Relaxed structures from a DFT study of one Cl2 molecule in amorphous SiO2 of low density

They can include metastable forms, forms that only their symmetry keeps from distorting, and reference structures, such as a clean host or a free molecule. Many lattices were held, and may come from another functional. Learned potentials proposed many of the starting structures, and made any amorphous part.

A cell of the film with one added Cl2 (2 Cl, 72 O and 36 Si atoms), relaxed in r2SCAN+rVV10:
110
Lattice="12.0063 -0.0987 -0.417 -0.0958 12.1549 0.129 -0.4126 0.1279 12.502" pbc="T T T"
O 10.189 1.201 -0.204
O 7.903 2.507 -0.076
Si 7.567 4.066 -0.043
O 1.873 4.35 0.009
Si 10.816 10.117 0.101
O 11.822 11.395 0.126
O 8.901 4.925 0.35
O 1.639 7.014 0.293
O 11.708 8.78 0.283
O 7.886 12.038 0.284
O 0.762 1.866 0.499
Si 0.589 3.477 0.502
Si 1.289 8.538 0.705
O 7.234 9.518 0.687
Si 7.12 7.909 0.765
O 6.441 4.303 1.102
O 9.687 10.303 1.245
Si 8.117 10.753 1.254
O 8.501 7.322 1.402
Si 9.103 5.844 1.682
O 5.86 7.519 1.71
O 0.208 3.994 1.967
O 10.653 5.955 2.093
O 1.833 8.707 2.223
Cl 3.621 11.064 2.528
Cl 4.766 0.591 2.584
Si 6.713 4.458 2.688
O 8.208 5.12 2.844
O 7.697 11.098 2.788
Si -0.021 5.236 2.957
O 1.234 6.25 3.018
Si 5.295 7.027 3.152
O 3.711 7.221 3.248
O 5.588 5.434 3.3
Si 2.146 7.556 3.334
O 6.698 2.985 3.356
O 8.54 1.085 3.991
O 11.771 4.457 3.98
Si 8.322 11.607 4.201
O 6.035 7.862 4.345
O 9.692 10.745 4.405
Si 7.521 2.243 4.538
O 8.658 8.258 4.489
O 11.305 8.597 4.676
O 1.8 8.095 4.817
Si 9.863 9.244 5.008
Si 7.358 7.587 5.234
O 8.327 3.391 5.316
Si 11.41 5.017 5.441
O 7.398 5.971 5.381
O 6.46 1.547 5.54
O 9.876 5.471 5.498
O 7.437 11.333 5.555
Si 0.551 7.98 5.841
Si 8.447 4.87 5.92
O 0.294 6.418 6.168
Si 6.512 0.116 6.295
O 4.982 11.535 6.297
O 11.616 3.822 6.481
O 9.771 9.324 6.627
O 7.398 8.205 6.752
O 3.267 9.594 7.105
O 2.553 12.148 7.196
O 0.883 8.661 7.273
Si 3.798 11.102 7.285
O 8.241 4.73 7.525
Si 8.815 8.42 7.556
O 6.929 0.427 7.847
O 1.355 2.222 7.839
O 9.512 6.979 7.835
O 10.797 1.685 7.894
Si -0.073 2.943 8.11
Si 2.231 8.863 8.132
Si 1.853 0.745 8.263
Si 8.755 5.786 8.635
O 2.861 7.458 8.65
Si 11.126 0.378 8.816
O 4.413 11.137 8.782
O 0.429 12.04 8.789
O 9.814 11.48 8.914
O 8.673 9.096 8.988
Si 6.964 0.34 9.477
O 2.908 0.903 9.499
O -0.004 3.793 9.474
O 7.599 6.5 9.488
O 1.974 9.752 9.489
O 9.733 4.997 9.618
O 5.052 6.532 9.789
Si 8.893 10.456 9.785
O 7.386 11.008 9.987
Si 4.042 12.086 10.042
Si 11.189 4.597 10.111
Si 3.592 7.116 10.06
O 5.532 0.699 10.183
O 11.433 0.86 10.325
O 8.03 1.286 10.276
Si 6.435 6.311 10.576
O 0.104 6 10.797
O 2.755 6.025 10.896
O 3.676 8.468 10.968
Si 2.69 9.755 10.973
O 6.543 4.773 11.087
O 9.623 10.177 11.186
O 3.537 11.112 11.229
O 10.999 3.814 11.513
Si 1.412 5.922 11.76
O 6.532 7.373 11.797
Si 11.283 0.866 11.927
Si 8.214 1.304 11.908
O 1.603 9.651 12.154

A cell of the film with one added Cl2 (2 Cl, 72 O and 36 Si atoms), relaxed in r2SCAN+rVV10:
110
Lattice="12.0063 -0.0987 -0.417 -0.0958 12.1549 0.129 -0.4126 0.1279 12.502" pbc="T T T"
O 10.185 1.206 -0.242
O 7.914 2.522 -0.065
Si 7.583 4.082 -0.032
O 1.89 4.338 0.029
Si 10.799 10.118 0.089
O 11.81 11.391 0.092
O 1.622 7.003 0.288
O 11.689 8.778 0.256
O 7.885 12.052 0.284
O 8.92 4.937 0.363
O 0.756 1.859 0.479
Si 0.594 3.471 0.499
Si 1.27 8.528 0.704
O 7.243 9.529 0.701
Si 7.141 7.918 0.773
O 6.457 4.326 1.109
O 9.692 10.323 1.253
Si 8.121 10.771 1.26
O 8.524 7.338 1.414
Si 9.121 5.857 1.695
O 5.876 7.521 1.709
O 0.199 3.98 1.963
O 10.671 5.959 2.109
O 1.788 8.688 2.226
Si 6.725 4.473 2.696
O 7.692 11.13 2.791
O 8.219 5.141 2.856
Si -0.007 5.222 2.959
O 1.26 6.219 3.022
Si 5.298 7.033 3.148
O 3.716 7.241 3.235
O 5.592 5.442 3.305
Si 2.144 7.55 3.33
O 6.721 3.004 3.362
O 8.553 1.096 4.011
O 11.787 4.438 3.98
Si 8.328 11.62 4.208
O 6.04 7.867 4.342
O 9.695 10.752 4.399
Si 7.518 2.248 4.545
O 8.665 8.265 4.498
O 11.306 8.601 4.707
O 1.798 8.084 4.815
Si 9.864 9.256 5.019
Si 7.359 7.592 5.233
O 8.319 3.383 5.351
Si 11.423 5.007 5.436
O 7.411 5.977 5.387
O 6.437 1.526 5.507
O 9.89 5.466 5.481
O 7.437 11.333 5.558
Si 8.461 4.876 5.913
Si 0.558 7.972 5.85
O 0.302 6.408 6.17
Si 6.499 0.113 6.29
O 4.974 11.516 6.3
O 11.62 3.813 6.479
O 9.749 9.366 6.635
O 7.385 8.213 6.749
O 3.299 9.547 7.131
O 2.525 12.08 7.193
O 0.9 8.644 7.284
Si 3.799 11.068 7.294
O 8.295 4.754 7.529
Si 8.795 8.451 7.556
Cl 3.817 3.432 7.678
Cl 5.736 3.971 7.716
O 6.907 0.437 7.842
O 1.324 2.161 7.809
O 9.525 7.023 7.827
O 10.766 1.673 7.873
Si -0.09 2.914 8.095
Si 1.809 0.676 8.247
Si 2.243 8.835 8.153
Si 8.8 5.821 8.638
O 2.852 7.429 8.691
O 0.365 11.993 8.748
Si 11.086 0.365 8.799
O 4.41 11.135 8.79
O 9.754 11.494 8.927
O 8.614 9.117 8.987
Si 6.92 0.365 9.474
O 2.83 0.837 9.507
O 0.011 3.75 9.464
O 7.634 6.505 9.496
O 1.983 9.743 9.498
O 9.794 5.037 9.601
O 5.086 6.565 9.795
Si 8.835 10.47 9.797
O 7.333 11.033 10.002
Si 4.011 12.081 10.044
Si 11.237 4.593 10.092
Si 3.617 7.11 10.089
O 5.484 0.732 10.17
O 11.436 0.858 10.296
O 7.99 1.309 10.272
Si 6.465 6.325 10.581
O 0.185 5.973 10.756
O 2.825 6.009 10.957
O 3.684 8.467 10.988
Si 2.691 9.747 10.986
O 6.565 4.789 11.097
O 9.573 10.176 11.192
O 3.541 11.104 11.243
O 11.019 3.83 11.501
Si 1.451 5.906 11.772
O 6.569 7.388 11.801
Si 11.278 0.865 11.898
Si 8.203 1.318 11.899
O 1.598 9.642 12.162

A cell of the film with one added Cl2 (2 Cl, 72 O and 36 Si atoms), relaxed in r2SCAN+rVV10:
110
Lattice="12.0063 -0.0987 -0.417 -0.0958 12.1549 0.129 -0.4126 0.1279 12.502" pbc="T T T"
O 10.185 1.255 -0.268
O 7.894 2.545 -0.12
Si 7.566 4.106 -0.083
Si 10.802 10.15 0.056
O 11.803 11.431 0.077
O 11.694 8.811 0.22
O 7.899 12.072 0.227
O 8.905 4.961 0.309
O 1.62 7.031 0.254
Cl 4.207 1.809 0.43
O 0.753 1.898 0.448
Si 0.595 3.51 0.453
Si 7.121 7.948 0.728
Si 1.274 8.558 0.666
O 7.23 9.559 0.652
O 6.447 4.36 1.062
O 9.684 10.337 1.212
Si 8.116 10.796 1.209
O 8.504 7.362 1.363
Cl 4.944 0.391 1.603
Si 9.106 5.883 1.641
O 5.858 7.562 1.67
O 0.204 4.026 1.915
O 10.657 5.994 2.048
O 1.791 8.721 2.189
Si 6.715 4.503 2.649
O 7.681 11.157 2.74
O 8.211 5.166 2.807
Si -0.024 5.261 2.914
O 1.242 6.258 2.99
Si 5.288 7.066 3.109
O 3.705 7.265 3.202
O 6.704 3.035 3.315
O 5.586 5.475 3.259
Si 2.135 7.582 3.295
O 11.749 4.476 3.931
O 8.537 1.126 3.961
Si 8.32 11.649 4.157
O 6.029 7.902 4.302
O 9.685 10.777 4.346
Si 7.5 2.276 4.498
O 8.653 8.288 4.451
O 11.299 8.632 4.648
O 1.792 8.115 4.782
Si 9.855 9.281 4.966
Si 7.349 7.621 5.194
O 8.289 3.412 5.312
O 7.383 6.005 5.348
Si 11.39 5.038 5.391
O 6.423 1.554 5.467
O 9.856 5.487 5.452
O 7.434 11.362 5.509
Si 0.543 8.001 5.804
Si 8.425 4.9 5.891
O 0.272 6.44 6.119
Si 6.499 0.138 6.247
O 4.98 11.532 6.262
O 11.6 3.846 6.434
O 9.751 9.383 6.582
O 7.384 8.247 6.709
O 3.277 9.588 7.087
O 2.544 12.137 7.144
O 0.882 8.67 7.241
Si 3.797 11.102 7.254
O 8.232 4.779 7.498
Si 8.802 8.468 7.509
O 1.342 2.222 7.746
O 6.914 0.468 7.796
O 10.788 1.706 7.84
O 9.51 7.031 7.773
Si -0.074 2.954 8.047
Si 2.226 8.869 8.107
Si 1.84 0.752 8.197
Si 8.779 5.834 8.591
O 2.847 7.465 8.64
O 0.415 12.055 8.736
Si 11.116 0.402 8.767
O 4.404 11.165 8.752
O 8.655 9.134 8.945
O 9.797 11.513 8.875
Si 6.946 0.381 9.427
O 2.89 0.935 9.436
O 0.029 3.789 9.418
O 9.794 5.05 9.536
O 7.642 6.539 9.475
O 1.964 9.77 9.455
O 5.082 6.59 9.733
Si 8.871 10.494 9.744
O 7.365 11.049 9.938
Si 11.239 4.626 10.04
Si 3.618 7.153 10.036
Si 4.024 12.128 10.001
O 5.516 0.742 10.133
O 8.014 1.329 10.223
O 11.434 0.888 10.273
Si 6.455 6.354 10.537
O 0.181 6.012 10.712
O 2.824 6.058 10.912
O 3.694 8.516 10.926
Si 2.685 9.786 10.936
O 6.543 4.814 11.047
O 9.593 10.215 11.15
O 3.513 11.156 11.187
O 11.023 3.867 11.452
Si 1.449 5.944 11.726
O 6.537 7.414 11.761
Si 11.274 0.901 11.874
Si 8.207 1.348 11.854
O 1.606 9.667 12.122
O 1.485 4.495 12.474

A cell of the film with one added Cl2 (2 Cl, 72 O and 36 Si atoms), relaxed in r2SCAN+rVV10:
110
Lattice="12.0063 -0.0987 -0.417 -0.0958 12.1549 0.129 -0.4126 0.1279 12.502" pbc="T T T"
O 10.198 1.202 -0.295
O 7.95 2.541 -0.073
Si 7.612 4.098 -0.008
O 1.891 4.354 0.081
Si 10.8 10.133 0.127
O 11.819 11.399 0.132
O 1.574 6.996 0.325
O 11.674 8.786 0.309
O 7.89 12.07 0.29
O 8.938 4.956 0.414
O 0.755 1.874 0.489
Si 0.578 3.485 0.504
Si 1.25 8.522 0.747
O 7.239 9.55 0.742
Si 7.139 7.94 0.82
O 6.473 4.316 1.127
O 9.687 10.349 1.282
Si 8.118 10.799 1.279
O 8.505 7.35 1.485
O 5.857 7.538 1.732
Si 9.114 5.872 1.752
O 0.138 3.992 1.956
O 10.662 5.99 2.17
O 1.774 8.669 2.269
Si 6.72 4.466 2.718
O 7.685 11.169 2.804
O 8.212 5.128 2.897
Si -0.029 5.216 2.983
O 1.258 6.187 3.053
Si 5.289 7.037 3.17
O 5.588 5.444 3.315
O 3.705 7.229 3.268
O 6.689 2.995 3.382
Si 2.131 7.525 3.366
O 11.754 4.407 3.99
O 8.535 1.109 4.059
Si 8.326 11.63 4.226
O 6.03 7.877 4.361
O 9.692 10.756 4.402
O 8.658 8.265 4.527
Si 7.463 2.234 4.58
O 11.3 8.608 4.735
O 1.78 8.047 4.854
Si 9.857 9.266 5.036
Si 7.345 7.604 5.262
O 8.205 3.374 5.426
Si 11.374 4.971 5.445
O 7.374 5.99 5.424
O 6.373 1.48 5.513
O 9.835 5.402 5.501
O 7.438 11.313 5.568
Si 0.531 7.943 5.879
Si 8.396 4.867 5.97
O 0.239 6.383 6.171
Si 6.477 0.064 6.296
O 4.977 11.425 6.309
O 11.599 3.788 6.492
O 9.738 9.392 6.65
O 7.373 8.241 6.774
O 2.529 12.02 7.15
O 3.27 9.477 7.152
O 0.877 8.576 7.33
Si 3.787 10.994 7.294
O 8.214 4.772 7.579
Si 8.796 8.46 7.566
O 1.33 2.12 7.745
O 6.887 0.4 7.844
O 9.515 7.021 7.792
O 10.783 1.666 7.91
Si -0.059 2.886 8.09
Si 1.807 0.639 8.187
Si 2.221 8.782 8.193
Si 8.812 5.829 8.642
O 0.366 11.958 8.707
Si 11.116 0.343 8.806
O 2.856 7.394 8.753
O 4.385 11.064 8.796
O 8.66 9.099 9.014
O 9.77 11.49 8.953
Cl 4.33 3.546 9.179
O 2.83 0.795 9.442
Si 6.915 0.324 9.476
O 0.091 3.723 9.458
O 9.874 5.041 9.529
O 1.949 9.701 9.529
O 7.707 6.542 9.56
O 5.134 6.615 9.833
Si 8.86 10.457 9.82
O 7.351 11.004 10.01
Si 3.99 12.039 10.03
Si 11.301 4.588 10.055
Si 3.654 7.129 10.144
O 5.478 0.654 10.17
O 11.512 0.81 10.302
O 7.962 1.3 10.262
Si 6.515 6.368 10.619
O 0.26 5.959 10.731
O 3.707 8.504 11.015
Si 2.664 9.743 11.013
Cl 3.937 3.167 11.081
O 6.618 4.831 11.123
O 2.88 6.054 11.061
O 9.585 10.183 11.224
O 3.482 11.118 11.255
O 11.042 3.841 11.468
Si 1.472 5.915 11.81
O 6.598 7.421 11.844
Si 11.301 0.859 11.897
Si 8.209 1.324 11.883
O 1.586 9.624 12.2

A cell of the film with one added Cl2 (2 Cl, 72 O and 36 Si atoms), relaxed in r2SCAN+rVV10:
110
Lattice="12.4494 0.5335 -0.5064 0.535 12.3085 0.1234 -0.499 0.114 12.1183" pbc="T T T"
O 7.403 6.506 -0.126
O 11.628 1.929 -0.03
Si 11.583 10.514 0.04
Cl 2.676 2.596 0.148
Si 7.79 3.298 0.054
Si 4.268 9.174 0.076
Si 10.784 3.227 0.425
O 9.216 2.824 0.679
O 11.167 6.375 0.659
Si 6.352 5.662 0.793
O 2.928 9.718 0.803
Cl 2.8 0.761 0.9
O 10.359 10.085 1.002
O 6.968 4.2 1.124
O 1.256 7.674 1.198
Si 2.061 6.269 1.272
O 5.174 8.561 1.27
O 0.438 10.133 1.501
O 11.483 3.982 1.694
Si 1.699 9.159 1.685
Si 11.985 5.534 1.804
O 1.129 5.156 1.982
O 3.437 6.592 2.074
O 6.034 6.347 2.227
Si 4.822 7.406 2.364
Si 10.288 9.87 2.602
O 8.739 9.586 3.021
O 11.262 8.664 3.058
O 2.139 9.071 3.227
O 11.693 6.112 3.28
O 10.781 11.208 3.401
O 4.631 8.127 3.788
O 6.633 10.901 4.04
Si 11.681 7.507 4.106
O 3.96 10.665 4.09
Si 3.416 9.134 4.209
Si 7.955 10.024 4.37
O 9.517 0.928 4.813
Si 5.26 11.238 4.846
Si 10.381 11.656 4.905
O 4.69 0.525 5.03
O 7.499 8.755 5.246
O 0.69 7.24 5.255
O 10.583 7.478 5.295
O 9.005 10.874 5.289
O 7.023 1.651 5.548
O 2.923 8.649 5.652
Si 8.611 1.761 5.849
O 9.028 3.322 5.757
O 11.553 11.293 5.949
Si 5.603 1.223 6.188
O 5.216 10.452 6.27
Si 1.702 7.87 6.358
O 4.833 2.494 6.814
O 7.541 5.269 6.807
Si 10.201 7.046 6.805
Si 7.443 8.473 6.837
O 10.106 5.433 6.904
Si 8.879 4.399 6.951
O 6.204 7.452 7.102
O 2.316 6.659 7.247
O 0.932 9.002 7.214
Si 12.477 10.794 7.161
O 8.847 7.791 7.266
O 8.907 1.214 7.359
O 6.413 12.408 7.465
Si 5.976 10.85 7.644
O 5.184 4.999 7.678
Si 6.435 5.987 7.739
O 7.227 9.819 7.73
O 11.361 7.448 7.832
O 2.917 4.029 7.907
Si 4.48 3.576 7.965
O 0.951 11.478 8.259
O 8.775 3.606 8.361
Si 2.389 5.495 8.379
O 11.593 10.271 8.433
Si 8.663 2.029 8.748
O 0.892 5.283 8.941
O 4.996 10.721 8.909
O 7.2 1.635 9.303
O 6.84 6.264 9.28
O 4.929 2.955 9.401
Si -0.103 6.409 9.505
O 3.338 5.98 9.605
Si 12.384 9.699 9.741
O 9.807 1.734 9.817
Si 1.377 11.67 9.83
O 2.939 12.071 9.936
O 0.672 7.758 9.959
Si 5.83 1.818 10.154
Si 4.46 11.55 10.195
O 4.933 0.482 10.309
O 11.629 6.367 10.293
O -0.124 0.422 10.47
O 9.078 6.576 10.589
O 1.124 10.23 10.558
Si 7.586 5.973 10.663
Si 10.93 1.107 10.779
O 7.576 4.362 10.882
O 11.351 9.542 10.979
Si 3.346 6.42 11.146
Si 10.423 5.987 11.247
O 3.471 8.04 11.201
O 10.341 4.376 11.3
O 4.476 10.52 11.444
O 10.836 12.023 11.412
O 6.319 2.228 11.652
O 1.981 5.917 11.892
O 4.54 5.682 11.96

A cell of the film with one added Cl2 (2 Cl, 72 O and 36 Si atoms), relaxed in r2SCAN+rVV10:
110
Lattice="12.4494 0.5335 -0.5064 0.535 12.3085 0.1234 -0.499 0.114 12.1183" pbc="T T T"
O 7.394 6.506 -0.128
O 11.626 1.933 -0.029
Si 7.789 3.3 0.05
Si 11.589 10.513 0.039
Si 4.276 9.167 0.069
Si 10.781 3.231 0.423
O 9.214 2.826 0.676
O 11.178 6.378 0.655
Si 6.345 5.658 0.79
O 2.92 9.681 0.781
O 10.367 10.078 0.999
O 6.965 4.197 1.12
O 1.231 7.665 1.229
Si 2.06 6.272 1.265
O 5.178 8.56 1.269
O 0.444 10.135 1.498
O 11.48 3.985 1.692
Si 1.698 9.152 1.687
Si 11.999 5.531 1.791
O 1.143 5.134 1.957
O 3.434 6.597 2.07
O 6.029 6.341 2.225
Si 4.821 7.405 2.361
Si 10.294 9.868 2.6
O 8.745 9.589 3.019
O 11.259 8.655 3.058
O 2.146 9.079 3.228
O 11.73 6.11 3.276
O 10.794 11.204 3.397
O 4.634 8.125 3.786
O 6.643 10.903 4.04
Si 11.687 7.505 4.107
O 3.969 10.664 4.094
Si 3.423 9.135 4.209
Si 7.966 10.028 4.37
O 9.525 0.934 4.799
Si 5.27 11.237 4.846
Si 10.393 11.664 4.898
O 4.701 0.524 5.028
O 7.511 8.76 5.249
O 0.687 7.254 5.265
O 10.58 7.447 5.286
O 9.019 10.878 5.286
O 7.034 1.649 5.549
Cl 0.059 3.395 5.677
O 2.93 8.648 5.652
Si 8.624 1.764 5.843
O 9.036 3.327 5.759
O 11.566 11.305 5.944
Si 5.612 1.224 6.184
O 5.227 10.451 6.271
Si 1.709 7.877 6.364
Cl 0.148 1.773 6.827
O 4.837 2.497 6.802
O 7.543 5.269 6.805
Si 10.207 7.042 6.807
Si 7.453 8.477 6.839
O 10.102 5.434 6.942
Si 8.88 4.397 6.958
O 6.214 7.457 7.101
O 2.315 6.66 7.249
O 0.952 9.022 7.219
Si 12.483 10.805 7.159
O 8.86 7.799 7.267
O 8.922 1.207 7.35
O 6.415 12.412 7.467
Si 5.983 10.852 7.645
O 5.186 5.002 7.672
Si 6.438 5.989 7.736
O 7.235 9.824 7.734
O 11.38 7.457 7.814
O 2.922 4.024 7.902
Si 4.486 3.577 7.956
O 0.948 11.502 8.264
O 8.764 3.596 8.362
Si 2.39 5.489 8.374
O 11.601 10.281 8.429
Si 8.674 2.018 8.741
O 0.894 5.277 8.94
O 4.998 10.719 8.907
O 7.216 1.614 9.304
O 6.841 6.265 9.277
O 4.946 2.948 9.387
Si -0.098 6.409 9.496
O 3.343 5.973 9.597
Si 12.392 9.698 9.734
O 9.824 1.73 9.806
Si 1.386 11.674 9.84
O 0.677 7.758 9.952
O 2.946 12.078 9.951
Si 5.843 1.812 10.144
Si 4.469 11.548 10.195
O 4.941 0.479 10.306
O 11.62 6.374 10.279
O -0.109 0.419 10.492
O 1.136 10.226 10.544
O 9.074 6.583 10.596
Si 7.583 5.976 10.663
Si 10.933 1.107 10.783
O 7.578 4.365 10.88
O 11.361 9.546 10.974
Si 3.352 6.424 11.135
Si 10.423 5.992 11.243
O 3.511 8.042 11.175
O 10.34 4.38 11.299
O 10.836 12.024 11.414
O 4.478 10.527 11.451
O 6.323 2.228 11.643
O 1.977 5.958 11.877
O 4.532 5.673 11.959

A cell of the film with one added Cl2 (2 Cl, 72 O and 36 Si atoms), relaxed in r2SCAN+rVV10:
110
Lattice="12.4494 0.5335 -0.5064 0.535 12.3085 0.1234 -0.499 0.114 12.1183" pbc="T T T"
O 7.389 6.512 -0.132
O 11.614 1.93 -0.028
Si 7.781 3.306 0.046
Si 11.578 10.518 0.036
Si 4.266 9.175 0.064
Si 10.773 3.231 0.425
O 9.204 2.832 0.676
O 11.171 6.378 0.651
Si 6.339 5.667 0.785
O 2.913 9.689 0.782
O 10.355 10.09 0.998
O 6.955 4.204 1.114
O 1.223 7.672 1.228
Si 2.049 6.277 1.266
O 5.169 8.565 1.262
O 0.434 10.144 1.494
O 11.473 3.986 1.693
Si 1.688 9.16 1.684
Si 11.987 5.535 1.796
O 1.131 5.141 1.961
O 3.425 6.602 2.068
O 6.022 6.35 2.22
Si 4.812 7.412 2.357
Si 10.285 9.878 2.598
O 11.256 8.667 3.048
O 8.736 9.6 3.017
O 2.133 9.094 3.226
O 11.704 6.121 3.272
O 10.788 11.212 3.398
O 4.623 8.133 3.78
O 6.632 10.922 4.034
Si 11.683 7.516 4.099
O 3.965 10.673 4.076
Si 3.415 9.146 4.202
Si 7.951 10.042 4.364
O 9.529 0.937 4.807
Si 5.256 11.255 4.838
Si 10.384 11.664 4.902
Cl 0.958 0.536 5.025
O 4.684 0.541 5.025
O 7.492 8.773 5.239
O 0.689 7.259 5.25
O 10.582 7.483 5.286
O 9.001 10.891 5.282
O 7.03 1.645 5.537
O 2.923 8.665 5.648
O 9.022 3.331 5.749
Si 8.616 1.767 5.84
O 11.543 11.284 5.952
Si 5.606 1.234 6.178
Cl 1.496 1.938 6.327
O 5.209 10.467 6.262
Si 1.704 7.884 6.353
O 4.858 2.521 6.802
O 7.531 5.271 6.805
Si 10.196 7.056 6.796
Si 7.438 8.488 6.829
Si 8.874 4.407 6.944
O 10.098 5.444 6.896
O 6.203 7.464 7.094
O 2.32 6.666 7.235
O 0.939 9.012 7.218
Si 12.475 10.8 7.161
O 8.843 7.805 7.253
O 8.911 1.221 7.351
O 6.401 12.422 7.463
Si 5.965 10.863 7.637
O 5.172 5.021 7.683
Si 6.432 6 7.735
O 7.217 9.833 7.725
O 11.355 7.457 7.825
O 2.914 4.031 7.891
Si 4.485 3.589 7.956
O 0.945 11.486 8.263
O 8.776 3.613 8.354
Si 2.385 5.504 8.367
O 11.591 10.273 8.431
Si 8.664 2.036 8.738
O 0.885 5.289 8.918
O 4.98 10.729 8.899
O 7.199 1.643 9.29
O 6.842 6.279 9.274
O 4.924 2.959 9.392
Si -0.109 6.412 9.495
O 3.33 5.978 9.597
Si 12.382 9.7 9.738
O 9.804 1.741 9.812
Si 1.37 11.675 9.833
O 0.667 7.758 9.954
O 2.93 12.085 9.954
Si 5.829 1.822 10.141
Si 4.454 11.556 10.19
O 4.93 0.487 10.298
O 11.623 6.361 10.278
O -0.127 0.424 10.482
O 9.073 6.583 10.592
O 1.123 10.231 10.552
Si 7.58 5.982 10.66
Si 10.919 1.109 10.779
O 7.569 4.37 10.875
O 11.351 9.545 10.977
Si 3.34 6.431 11.135
Si 10.421 5.988 11.241
O 3.497 8.049 11.171
O 10.334 4.377 11.298
O 4.47 10.533 11.445
O 10.822 12.025 11.405
O 6.314 2.233 11.639
O 1.967 5.962 11.879
O 4.526 5.683 11.954

A cell of the film with one added Cl2 (2 Cl, 72 O and 36 Si atoms), relaxed in r2SCAN+rVV10:
110
Lattice="12.4494 0.5335 -0.5064 0.535 12.3085 0.1234 -0.499 0.114 12.1183" pbc="T T T"
O 7.4 6.501 -0.121
O 11.619 1.927 -0.024
Si 11.579 10.512 0.039
Si 7.784 3.296 0.056
Si 4.268 9.173 0.071
Si 10.778 3.227 0.429
Cl 3.305 2.222 0.473
O 9.209 2.827 0.684
O 11.168 6.373 0.657
Si 6.343 5.659 0.794
O 2.914 9.689 0.786
O 10.355 10.084 1.001
O 6.955 4.194 1.123
O 1.231 7.666 1.224
Si 2.055 6.269 1.267
O 5.17 8.56 1.269
O 0.434 10.133 1.498
O 11.478 3.982 1.697
Si 1.691 9.153 1.686
Si 11.99 5.531 1.799
O 1.133 5.136 1.963
O 3.43 6.593 2.073
O 6.025 6.343 2.228
Cl 3.988 1.735 2.275
Si 4.815 7.406 2.362
Si 10.288 9.871 2.602
O 8.741 9.585 3.023
O 11.264 8.665 3.055
O 2.136 9.08 3.227
O 11.707 6.115 3.276
O 10.78 11.209 3.4
O 4.625 8.128 3.786
O 6.636 10.905 4.035
Si 11.686 7.51 4.102
O 3.96 10.67 4.088
Si 3.414 9.139 4.206
Si 7.957 10.027 4.37
O 9.519 0.932 4.811
Si 5.262 11.24 4.838
Si 10.382 11.66 4.904
O 4.697 0.533 5.016
O 7.496 8.761 5.248
O 0.693 7.248 5.255
O 10.586 7.479 5.291
O 9.005 10.879 5.289
O 7.025 1.654 5.548
O 2.923 8.659 5.652
Si 8.614 1.766 5.847
O 9.029 3.327 5.755
O 11.555 11.298 5.948
Si 5.606 1.228 6.185
O 5.215 10.462 6.266
Si 1.704 7.878 6.359
O 4.83 2.498 6.807
O 7.543 5.274 6.811
Si 10.203 7.051 6.802
Si 7.443 8.477 6.839
O 10.108 5.438 6.901
Si 8.882 4.404 6.95
O 6.206 7.456 7.106
O 2.318 6.664 7.245
O 0.934 9.009 7.216
Si 12.477 10.8 7.162
O 8.85 7.798 7.263
O 8.912 1.218 7.356
O 6.406 12.412 7.463
Si 5.97 10.854 7.644
O 5.186 5 7.676
Si 6.435 5.989 7.742
O 7.221 9.825 7.732
O 11.361 7.453 7.83
O 2.916 4.032 7.902
Si 4.479 3.579 7.962
O 0.95 11.485 8.263
O 8.781 3.61 8.36
Si 2.39 5.5 8.376
O 11.591 10.277 8.432
Si 8.665 2.033 8.745
O 0.892 5.287 8.936
O 4.984 10.723 8.904
O 7.2 1.641 9.294
O 6.836 6.264 9.284
O 4.924 2.952 9.397
Si -0.104 6.411 9.504
O 3.341 5.98 9.6
Si 12.381 9.7 9.739
O 9.807 1.735 9.816
Si 1.374 11.673 9.836
O 0.669 7.761 9.958
O 2.935 12.081 9.954
Si 5.831 1.818 10.149
Si 4.459 11.551 10.196
O 4.94 0.477 10.298
O 11.625 6.364 10.287
O -0.123 0.425 10.482
O 9.075 6.574 10.591
O 1.12 10.232 10.556
Si 7.582 5.971 10.667
Si 10.924 1.106 10.783
O 7.572 4.36 10.883
O 11.348 9.541 10.977
Si 3.348 6.429 11.139
Si 10.422 5.985 11.246
O 3.498 8.047 11.178
O 10.339 4.373 11.302
O 10.83 12.02 11.409
O 4.473 10.53 11.451
O 6.321 2.222 11.647
O 1.974 5.955 11.88
O 4.533 5.684 11.959
